Relaxed structures from a DFT study of interstitial Cu at the coherent twin boundary on (111) in ZnSe (F-43m)

They can include metastable forms and reference structures, such as a clean host or a free molecule. Learned potentials proposed many of the starting structures, and made any amorphous part.

A guest at one site (CuSe120Zn120, charge +1), relaxed in r2SCAN:
241
Lattice="12.0207 -6.9402 0 0 13.8803 0 0 0 32.7394" pbc="T T T"
Cu 2.004 1.158 1.61
Se 10.007 -3.463 2.442
Se 8.024 0.007 2.439
Se 12.011 0.006 2.439
Se 6.021 3.477 2.442
Se 10.018 3.46 2.439
Se 4.017 6.946 2.439
Se 8.005 6.947 2.439
Se 2.004 10.399 2.442
Se 6.01 10.4 2.439
Se 4.035 -0.015 2.459
Se 2.004 3.503 2.459
Se 11.994 6.925 2.458
Zn 8.014 -4.628 3.283
Zn 11.977 -4.6 3.31
Zn 6.111 -1.214 3.315
Zn 10.019 -1.155 3.283
Zn 4.052 2.34 3.31
Zn 8.014 2.312 3.283
Zn 12.019 2.315 3.283
Zn 9.917 5.726 3.315
Zn 6.009 5.785 3.283
Zn 2.004 5.9 3.315
Zn 4.009 9.255 3.283
Zn 2.004 12.673 3.31
Se 8.011 -4.624 5.724
Se 2.004 -1.156 5.736
Se 6.009 -1.155 5.737
Se 10.015 -1.155 5.724
Se 0 2.314 5.736
Se 4.007 2.314 5.735
Se 8.017 2.316 5.724
Se 2.004 5.782 5.737
Se 6.014 5.786 5.724
Se 10.02 5.786 5.737
Se 0.001 9.251 5.724
Se 4.007 9.251 5.724
Zn 10.009 -5.776 6.564
Zn 8.018 -2.315 6.567
Zn 12.011 -2.308 6.564
Zn 2.004 1.158 6.567
Zn 6.019 1.164 6.564
Zn 10.018 1.158 6.562
Zn 4.017 4.632 6.564
Zn 8.011 4.626 6.567
Zn 2.004 8.102 6.567
Zn 6.011 8.098 6.562
Zn 0.002 11.557 6.564
Zn 4.006 11.557 6.564
Se 10.017 -5.783 9.009
Se 4.008 -2.313 9.009
Se 8.015 -2.313 9.011
Se 2.004 1.158 9.011
Se 6.011 1.157 9.009
Se 10.018 1.158 9.008
Se 0 4.628 9.009
Se 4.008 4.628 9.009
Se 8.013 4.627 9.011
Se 2.004 8.099 9.012
Se 6.011 8.098 9.008
Se 0 11.567 9.009
Zn 8.013 -4.627 9.837
Zn 2.004 -1.157 9.837
Zn 6.011 -1.156 9.837
Zn 10.018 -1.155 9.837
Zn -0.001 2.315 9.837
Zn 4.008 2.315 9.837
Zn 8.015 2.313 9.837
Zn 2.004 5.785 9.837
Zn 6.01 5.785 9.837
Zn 10.017 5.784 9.837
Zn -0.001 9.254 9.837
Zn 4.008 9.254 9.837
Se 8.014 -4.626 12.28
Se 2.004 -1.156 12.279
Se 6.011 -1.156 12.28
Se 10.018 -1.156 12.28
Se 0 2.314 12.279
Se 4.007 2.314 12.279
Se 8.014 2.314 12.28
Se 2.004 5.784 12.28
Se 6.011 5.784 12.28
Se 10.018 5.784 12.28
Se 0 9.254 12.28
Se 4.007 9.254 12.28
Zn 6.011 -3.469 13.1
Zn 10.017 -3.469 13.1
Zn 0 0.001 13.1
Zn 4.007 0.001 13.1
Zn 8.014 0.001 13.1
Zn 2.004 3.471 13.1
Zn 6.011 3.471 13.1
Zn 10.018 3.471 13.1
Zn 0 6.941 13.1
Zn 4.007 6.941 13.1
Zn 8.014 6.941 13.1
Zn 2.004 10.411 13.1
Se 6.011 -3.469 15.548
Se 10.018 -3.469 15.548
Se 0 0.001 15.548
Se 4.007 0.001 15.548
Se 8.014 0.001 15.548
Se 2.004 3.471 15.548
Se 6.011 3.471 15.548
Se 10.018 3.471 15.548
Se 0 6.941 15.548
Se 4.007 6.941 15.548
Se 8.014 6.941 15.548
Se 2.004 10.411 15.548
Zn 10.018 -5.783 16.365
Zn 4.007 -2.313 16.365
Zn 8.014 -2.313 16.365
Zn 2.004 1.157 16.365
Zn 6.01 1.157 16.365
Zn 10.017 1.157 16.364
Zn 0 4.627 16.365
Zn 4.007 4.627 16.365
Zn 8.014 4.628 16.365
Zn 2.004 8.098 16.365
Zn 6.011 8.098 16.364
Zn 0 11.568 16.365
Se 10.018 -5.783 18.817
Se 4.007 -2.313 18.817
Se 8.014 -2.313 18.817
Se 2.004 1.157 18.817
Se 6.01 1.157 18.817
Se 10.017 1.157 18.816
Se 0 4.627 18.817
Se 4.007 4.627 18.817
Se 8.014 4.628 18.817
Se 2.004 8.097 18.817
Se 6.011 8.098 18.816
Se 0 11.568 18.817
Zn 8.014 -4.626 19.628
Zn 2.004 -1.156 19.629
Zn 6.01 -1.156 19.629
Zn 10.017 -1.156 19.628
Zn 0 2.314 19.629
Zn 4.007 2.314 19.629
Zn 8.014 2.314 19.628
Zn 2.004 5.784 19.629
Zn 6.011 5.784 19.628
Zn 10.017 5.784 19.629
Zn 0 9.254 19.628
Zn 4.007 9.254 19.628
Se 8.013 -4.626 22.084
Se 2.004 -1.156 22.085
Se 6.01 -1.156 22.085
Se 10.017 -1.156 22.084
Se 0 2.314 22.085
Se 4.007 2.314 22.085
Se 8.014 2.314 22.084
Se 2.004 5.784 22.085
Se 6.011 5.785 22.084
Se 10.017 5.784 22.085
Se 0 9.254 22.084
Se 4.007 9.254 22.084
Zn 6.01 -3.47 22.898
Zn 10.016 -3.469 22.896
Zn 0 0.001 22.898
Zn 4.007 0.001 22.898
Zn 8.014 0.001 22.898
Zn 2.004 3.471 22.898
Zn 6.011 3.471 22.896
Zn 10.017 3.471 22.898
Zn 0 6.941 22.898
Zn 4.007 6.941 22.898
Zn 8.014 6.941 22.898
Zn 2.004 10.41 22.896
Se 6.01 -3.47 25.364
Se 10.014 -3.467 25.362
Se 0 0.001 25.365
Se 4.007 0.001 25.365
Se 8.014 0.001 25.364
Se 2.004 3.471 25.365
Se 6.014 3.473 25.362
Se 10.018 3.471 25.364
Se 0 6.941 25.364
Se 4.007 6.941 25.364
Se 8.014 6.941 25.364
Se 2.004 10.407 25.362
Zn 8.013 -4.627 26.172
Zn 12.016 -4.623 26.162
Zn 6.012 -1.157 26.17
Zn 10.017 -1.155 26.172
Zn 4.012 2.317 26.162
Zn 8.015 2.313 26.172
Zn 2.004 5.786 26.17
Zn 6.011 5.786 26.172
Zn 10.016 5.783 26.17
Zn -0.001 9.253 26.172
Zn 4.008 9.253 26.172
Zn 2.004 12.719 26.162
Se 8.013 -4.626 28.634
Se 12.007 -4.618 28.631
Se 6.014 -1.158 28.634
Se 10.017 -1.155 28.634
Se 4.021 2.322 28.631
Se 8.015 2.314 28.634
Se 2.004 5.788 28.634
Se 6.011 5.785 28.634
Se 10.014 5.782 28.634
Se -0.001 9.253 28.634
Se 4.008 9.253 28.634
Se 2.004 12.708 28.631
Zn 2.004 1.157 29.308
Zn 4.018 -2.318 29.44
Zn 8.017 -2.315 29.443
Zn 6.02 1.15 29.44
Zn 10.017 1.157 29.444
Zn 0.001 4.64 29.44
Zn 4.006 4.64 29.44
Zn 8.011 4.626 29.443
Zn 12.01 4.622 29.44
Zn 2.004 8.101 29.443
Zn 6.011 8.098 29.444
Zn 10.008 8.091 29.44
Se 10.007 -5.777 31.905
Se 8.014 -2.313 31.906
Se 12.01 -2.307 31.905
Se 2.004 1.157 31.87
Se 6.021 1.164 31.905
Se 10.018 1.157 31.907
Se 4.018 4.633 31.905
Se 8.014 4.627 31.906
Se 2.004 8.098 31.906
Se 6.011 8.098 31.907
Se 0 11.556 31.905
Se 4.007 11.556 31.905
Zn 6.018 -3.472 32.719
Zn 10.012 -3.466 32.726
Zn 4.052 -0.025 32.691
Zn 8.021 -0.004 32.719
Zn 2.004 3.523 32.691
Zn 6.016 3.474 32.726
Zn 10.01 3.468 32.719
Zn 0.002 6.949 32.719
Zn 4.006 6.949 32.719
Zn 8.008 6.936 32.719
Zn 11.976 6.915 32.691
Zn 2.004 10.405 32.726

A guest at one site (CuSe120Zn120, charge +1), relaxed in r2SCAN:
241
Lattice="12.0207 -6.9402 0 0 13.8803 0 0 0 32.7394" pbc="T T T"
Se 6.01 -3.47 2.44
Se 10.014 -3.468 2.439
Se 0 0 2.442
Se 4.007 0 2.442
Se 8.014 0.001 2.44
Se 2.004 3.47 2.442
Se 6.014 3.472 2.439
Se 10.018 3.47 2.44
Se 0 6.94 2.44
Se 4.008 6.94 2.44
Se 8.014 6.941 2.44
Se 2.004 10.407 2.439
Zn 8.013 -4.627 3.247
Zn 12.016 -4.624 3.237
Zn 6.012 -1.157 3.244
Zn 10.017 -1.155 3.247
Zn 4.012 2.316 3.237
Zn 8.015 2.313 3.247
Zn 2.004 5.786 3.244
Zn 6.011 5.785 3.247
Zn 10.016 5.783 3.244
Zn -0.001 9.253 3.247
Zn 4.008 9.253 3.247
Zn 2.004 12.718 3.237
Se 8.013 -4.626 5.71
Se 12.007 -4.618 5.708
Se 6.014 -1.158 5.708
Se 10.017 -1.155 5.71
Se 4.022 2.322 5.708
Se 8.015 2.314 5.71
Se 2.004 5.788 5.708
Se 6.011 5.785 5.71
Se 10.014 5.782 5.708
Se 0 9.253 5.71
Se 4.008 9.253 5.71
Se 2.004 12.707 5.708
Zn 2.004 1.157 6.389
Zn 4.019 -2.318 6.521
Zn 8.017 -2.315 6.523
Zn 6.021 1.149 6.521
Zn 10.018 1.157 6.524
Zn 0.002 4.64 6.521
Zn 4.006 4.64 6.521
Zn 8.011 4.626 6.523
Zn 12.009 4.622 6.521
Zn 2.004 8.1 6.523
Zn 6.011 8.097 6.524
Zn 10.008 8.09 6.521
Se 4.018 -2.319 8.992
Se 8.014 -2.313 8.992
Se 2.004 1.157 8.959
Se 6.021 1.15 8.992
Se 10.018 1.157 8.993
Se 0.001 4.639 8.992
Se 4.006 4.639 8.992
Se 8.014 4.627 8.992
Se 12.01 4.622 8.992
Se 2.004 8.097 8.992
Se 6.011 8.097 8.993
Se 10.007 8.09 8.992
Zn 8.008 -4.621 9.807
Zn 11.976 -4.6 9.779
Zn 6.016 -1.16 9.814
Zn 10.01 -1.153 9.807
Zn 4.052 2.34 9.779
Zn 8.02 2.319 9.807
Zn 2.004 5.79 9.814
Zn 6.018 5.787 9.807
Zn 10.012 5.781 9.814
Zn 0.001 9.246 9.807
Zn 4.006 9.246 9.807
Zn 2.004 12.672 9.779
Cu 2.003 1.157 11.44
Se 11.993 -4.61 12.285
Se 6.021 -1.162 12.269
Se 10.018 -1.145 12.265
Se 4.035 2.33 12.285
Se 8.024 2.308 12.265
Se 12.011 2.308 12.265
Se 2.004 5.796 12.269
Se 6.01 5.795 12.265
Se 10.007 5.778 12.269
Se 4.017 9.249 12.265
Se 8.004 9.248 12.265
Se 2.004 12.691 12.285
Zn 9.916 -3.411 13.142
Zn 4.051 -0.025 13.136
Zn 8.014 0.002 13.109
Zn 12.019 0 13.109
Zn 2.004 3.522 13.136
Zn 6.111 3.529 13.142
Zn 10.019 3.469 13.109
Zn 4.009 6.94 13.109
Zn 8.014 6.942 13.109
Zn 11.977 6.915 13.136
Zn 2.004 10.294 13.142
Zn 6.009 10.409 13.109
Se 6.014 -3.471 15.551
Se 10.02 -3.471 15.564
Se 0 0 15.562
Se 4.007 0 15.562
Se 8.017 -0.002 15.551
Se 2.004 3.47 15.562
Se 6.008 3.469 15.564
Se 10.014 3.469 15.551
Se 0.001 6.944 15.551
Se 4.007 6.944 15.551
Se 8.011 6.938 15.551
Se 2.004 10.413 15.565
Zn 4.017 -2.317 16.386
Zn 8.01 -2.311 16.389
Zn 2.004 1.157 16.388
Zn 6.019 1.151 16.386
Zn 10.017 1.157 16.383
Zn 0.001 4.638 16.386
Zn 4.006 4.638 16.386
Zn 8.018 4.629 16.389
Zn 12.011 4.623 16.386
Zn 2.004 8.093 16.389
Zn 6.011 8.097 16.383
Zn 10.009 8.091 16.386
Se 10.017 -5.783 18.826
Se 4.007 -2.314 18.826
Se 8.014 -2.313 18.828
Se 2.004 1.157 18.827
Se 6.011 1.157 18.826
Se 10.017 1.157 18.825
Se 0 4.628 18.826
Se 4.007 4.628 18.826
Se 8.014 4.627 18.828
Se 2.004 8.097 18.828
Se 6.01 8.097 18.825
Se 0 11.567 18.826
Zn 8.013 -4.627 19.651
Zn 2.004 -1.158 19.65
Zn 6.01 -1.156 19.652
Zn 10.017 -1.155 19.651
Zn -0.001 2.314 19.65
Zn 4.008 2.314 19.65
Zn 8.015 2.313 19.651
Zn 2.004 5.784 19.652
Zn 6.01 5.785 19.651
Zn 10.017 5.784 19.652
Zn -0.001 9.253 19.651
Zn 4.008 9.253 19.651
Se 8.014 -4.627 22.094
Se 2.003 -1.157 22.094
Se 6.01 -1.156 22.095
Se 10.017 -1.156 22.094
Se 0 2.314 22.094
Se 4.007 2.314 22.094
Se 8.014 2.313 22.094
Se 2.004 5.784 22.095
Se 6.01 5.784 22.095
Se 10.017 5.784 22.095
Se 0 9.254 22.094
Se 4.007 9.254 22.094
Zn 6.01 -3.47 22.921
Zn 10.017 -3.47 22.92
Zn 0 0 22.92
Zn 4.007 0 22.92
Zn 8.014 0 22.921
Zn 2.003 3.47 22.92
Zn 6.01 3.47 22.92
Zn 10.017 3.47 22.921
Zn 0 6.94 22.921
Zn 4.007 6.94 22.921
Zn 8.014 6.94 22.921
Zn 2.003 10.41 22.92
Se 6.011 -3.47 25.374
Se 10.017 -3.47 25.374
Se 0 0 25.374
Se 4.007 0 25.374
Se 8.014 0 25.374
Se 2.004 3.47 25.374
Se 6.01 3.47 25.374
Se 10.017 3.47 25.374
Se 0 6.94 25.374
Se 4.007 6.94 25.374
Se 8.014 6.94 25.374
Se 2.004 10.411 25.374
Zn 8.014 -4.627 26.192
Zn 2.004 -1.156 26.192
Zn 6.01 -1.156 26.192
Zn 10.017 -1.157 26.192
Zn 0 2.314 26.192
Zn 4.007 2.314 26.192
Zn 8.014 2.314 26.192
Zn 2.004 5.783 26.192
Zn 6.01 5.784 26.192
Zn 10.017 5.784 26.192
Zn 0 9.254 26.192
Zn 4.007 9.254 26.192
Se 8.014 -4.627 28.643
Se 2.004 -1.156 28.643
Se 6.01 -1.156 28.643
Se 10.017 -1.157 28.643
Se 0 2.313 28.643
Se 4.007 2.313 28.643
Se 8.014 2.313 28.643
Se 2.004 5.783 28.643
Se 6.01 5.783 28.643
Se 10.018 5.784 28.643
Se 0 9.254 28.643
Se 4.007 9.254 28.643
Zn 10.017 -5.783 29.455
Zn 4.007 -2.313 29.455
Zn 8.014 -2.313 29.455
Zn 2.004 1.157 29.456
Zn 6.01 1.157 29.455
Zn 10.017 1.157 29.455
Zn 0 4.627 29.455
Zn 4.007 4.627 29.455
Zn 8.014 4.627 29.455
Zn 2.004 8.097 29.455
Zn 6.01 8.097 29.455
Zn 0 11.567 29.455
Se 10.017 -5.783 31.912
Se 4.007 -2.313 31.912
Se 8.013 -2.313 31.911
Se 2.004 1.157 31.912
Se 6.01 1.157 31.912
Se 10.017 1.157 31.911
Se 0 4.627 31.912
Se 4.007 4.627 31.912
Se 8.015 4.627 31.911
Se 2.004 8.096 31.911
Se 6.011 8.097 31.911
Se 0 11.567 31.912
Zn 6.011 -3.47 32.72
Zn 10.017 -3.469 32.718
Zn 0 0 32.72
Zn 4.007 0 32.72
Zn 8.014 0 32.72
Zn 2.004 3.47 32.72
Zn 6.011 3.471 32.718
Zn 10.017 3.47 32.72
Zn 0 6.941 32.72
Zn 4.007 6.941 32.72
Zn 8.014 6.941 32.72
Zn 2.004 10.41 32.718
